Relaxed crystal structures

Eu2BeSi3 (P6/mmm), relaxed in r2SCAN:
{"group": "P6/mmm", "cell": {"a": 7.932, "c": 4.435}, "sites": [["Eu", "1a", 0, 0, 0], ["Eu", "3f", 0.5, 0, 0], ["Be", "2d", "1/3", "2/3", 0.5], ["Si", "6m", 0.172, 0.344, 0.5]]}

Eu2AlGe2 (P4/mbm), relaxed in r2SCAN:
{"group": "P4/mbm", "cell": {"a": 7.108, "c": 4.641}, "sites": [["Eu", "4h", 0.1761, 0.6761, 0.5], ["Al", "2a", 0, 0, 0], ["Ge", "4g", 0.3741, 0.8741, 0]]}

Eu2BeGe3 (P6/mmm), relaxed in r2SCAN:
{"group": "P6/mmm", "cell": {"a": 8.142, "c": 4.464}, "sites": [["Eu", "1a", 0, 0, 0], ["Eu", "3f", 0.5, 0, 0], ["Be", "2d", "1/3", "2/3", 0.5], ["Ge", "6m", 0.1756, 0.3512, 0.5]]}

Eu2ZnSi3 (P6/mmm), relaxed in r2SCAN:
{"group": "P6/mmm", "cell": {"a": 8.161, "c": 4.441}, "sites": [["Eu", "1a", 0, 0, 0], ["Eu", "3f", 0.5, 0, 0], ["Zn", "2d", "1/3", "2/3", 0.5], ["Si", "6m", 0.166, 0.332, 0.5]]}

Eu2BeSi3 (Imm2), relaxed in r2SCAN:
{"group": "Imm2", "cell": {"a": 4.158, "b": 4.124, "c": 13.814}, "sites": [["Eu", "2a", 0, 0, 0], ["Eu", "2b", 0, 0.5, 0.2494], ["Si", "2a", 0, 0, 0.4212], ["Be", "2a", 0, 0, 0.5847], ["Si", "2b", 0, 0.5, 0.662], ["Si", "2b", 0, 0.5, 0.8319]]}

Eu2BeSi3 (Fmmm), relaxed in r2SCAN:
{"group": "Fmmm", "cell": {"a": 7.936, "b": 13.742, "c": 8.869}, "sites": [["Eu", "8i", 0, 0, 0.2434], ["Eu", "8f", 0.25, 0.25, 0.25], ["Be", "8h", 0, 0.3333, 0], ["Si", "8h", 0, 0.1715, 0], ["Si", "16o", 0.2594, 0.0859, 0]]}
